Relaxed surfaces of CoSSe (P213)

Miller indices refer to the conventional cell with roughly a = 5.7 Å. A slab's termination, or an adsorbate's site, needn't be the most stable one. Unless it was free, the lattice is the bulk crystal's, which may come from another functional.

A (100) slab (8 Co, 8 S and 8 Se atoms, net moment 8 μB), relaxed in r2SCAN:
24
Lattice="5.7087 0 0 0 5.7087 0 0 0 23.9169" pbc="T T F"
Se 0.701 4.987 6.894
S 2.17 2.119 6.999
Co 2.851 0.087 7.674
Co 0.114 2.825 7.748
S 5.06 0.661 8.136
Se 3.534 3.533 8.156
Se 2.181 0.679 9.884
S 0.655 3.522 9.895
Co 5.658 5.666 10.462
Co 2.809 2.921 10.552
Se 5.039 2.192 11.171
S 3.508 5.06 11.154
Se 0.67 5.047 12.746
S 2.201 2.205 12.763
Co 2.899 0.067 13.364
Co 0.051 2.811 13.455
S 5.053 0.667 14.022
Se 3.528 3.533 14.033
Se 2.174 0.678 15.761
S 0.649 3.516 15.781
Co 2.858 2.941 16.243
Co 5.595 5.68 16.169
S 3.538 4.973 16.918
Se 5.008 2.133 17.023

A (100) slab with OH added as an adsorbate (16 Co, 1 H, 1 O, 16 S and 16 Se atoms, net moment 15 μB), relaxed in r2SCAN with the first 24 atoms held:
50
Lattice="5.7087 5.7087 0 -5.7087 5.7087 0 0 0 23.9169" pbc="T T F"
Se 0.701 4.987 5.644
Se 0.701 10.696 5.644
S -3.538 7.828 5.749
S 2.17 7.828 5.749
Co -2.858 5.796 6.424
Co 2.851 5.796 6.424
Co 0.114 2.825 6.498
Co 0.114 8.534 6.498
S -0.649 0.661 6.886
Se -2.174 3.533 6.906
S -0.649 6.37 6.886
Se -2.174 9.241 6.906
S 0.655 3.522 8.645
Se -3.528 6.388 8.634
Se 2.181 6.388 8.634
S 0.655 9.23 8.645
Co -0.051 5.666 9.212
Co 5.658 5.666 9.212
Co -2.899 2.921 9.302
Co 2.809 2.921 9.302
Se -0.67 2.192 9.921
S -2.201 5.06 9.904
S 3.508 5.06 9.904
Se -0.67 7.901 9.921
S 2.203 2.212 11.491
Se -5.034 5.043 11.487
Se 0.662 5.043 11.484
S 2.197 7.907 11.528
Co -2.812 5.775 12.119
Co 2.897 5.769 12.107
Co 0.052 2.808 12.209
Co 0.051 8.52 12.199
S -0.651 0.665 12.759
Se -2.196 3.514 12.84
S -0.658 6.376 12.757
Se -2.179 9.236 12.76
Se 2.186 6.359 14.441
S 0.668 3.506 14.49
Se -3.527 6.389 14.502
S 0.633 9.218 14.479
Co -0.101 5.679 14.887
Co 5.596 5.688 14.904
Co -2.861 2.923 15.025
Co 2.879 2.938 14.965
S -2.14 4.984 15.648
S 3.535 4.978 15.639
Se -0.688 2.153 15.754
Se -0.679 7.85 15.756
O 2.352 8.153 16.759
H 2.492 8.902 17.351

A (100) slab with O2H added as an adsorbate (16 Co, 1 H, 2 O, 16 S and 16 Se atoms, net moment 15 μB), relaxed in r2SCAN with the first 24 atoms held:
51
Lattice="5.7087 5.7087 0 -5.7087 5.7087 0 0 0 23.9169" pbc="T T F"
Se 0.701 4.987 5.644
Se 0.701 10.696 5.644
S -3.538 7.828 5.749
S 2.17 7.828 5.749
Co -2.858 5.796 6.424
Co 2.851 5.796 6.424
Co 0.114 2.825 6.498
Co 0.114 8.534 6.498
S -0.649 0.661 6.886
Se -2.174 3.533 6.906
S -0.649 6.37 6.886
Se -2.174 9.241 6.906
S 0.655 3.522 8.645
Se -3.528 6.388 8.634
Se 2.181 6.388 8.634
S 0.655 9.23 8.645
Co -0.051 5.666 9.212
Co 5.658 5.666 9.212
Co -2.899 2.921 9.302
Co 2.809 2.921 9.302
Se -0.67 2.192 9.921
S -2.201 5.06 9.904
S 3.508 5.06 9.904
Se -0.67 7.901 9.921
S 2.2 2.2 11.527
Se 0.673 5.044 11.487
S 2.203 7.918 11.494
Se 0.664 10.75 11.482
Co -2.811 5.77 12.107
Co 2.896 5.773 12.117
Co 0.053 2.809 12.198
Co 0.051 8.516 12.208
S -0.656 0.665 12.751
Se -2.181 3.529 12.761
Se 3.51 3.517 12.838
S -0.652 6.371 12.763
S 0.636 3.509 14.48
Se -3.53 6.361 14.452
Se 2.185 6.382 14.498
S 0.657 9.21 14.489
Co -0.106 5.68 14.911
Co 5.602 5.665 14.878
Co -2.843 2.938 14.969
Co 2.814 2.923 15.05
S -2.176 4.977 15.646
S 3.58 4.991 15.643
Se -0.696 2.129 15.737
Se -0.682 7.856 15.759
O 2.35 2.439 16.788
H 0.858 3.24 17.586
O 1.793 3.505 17.554
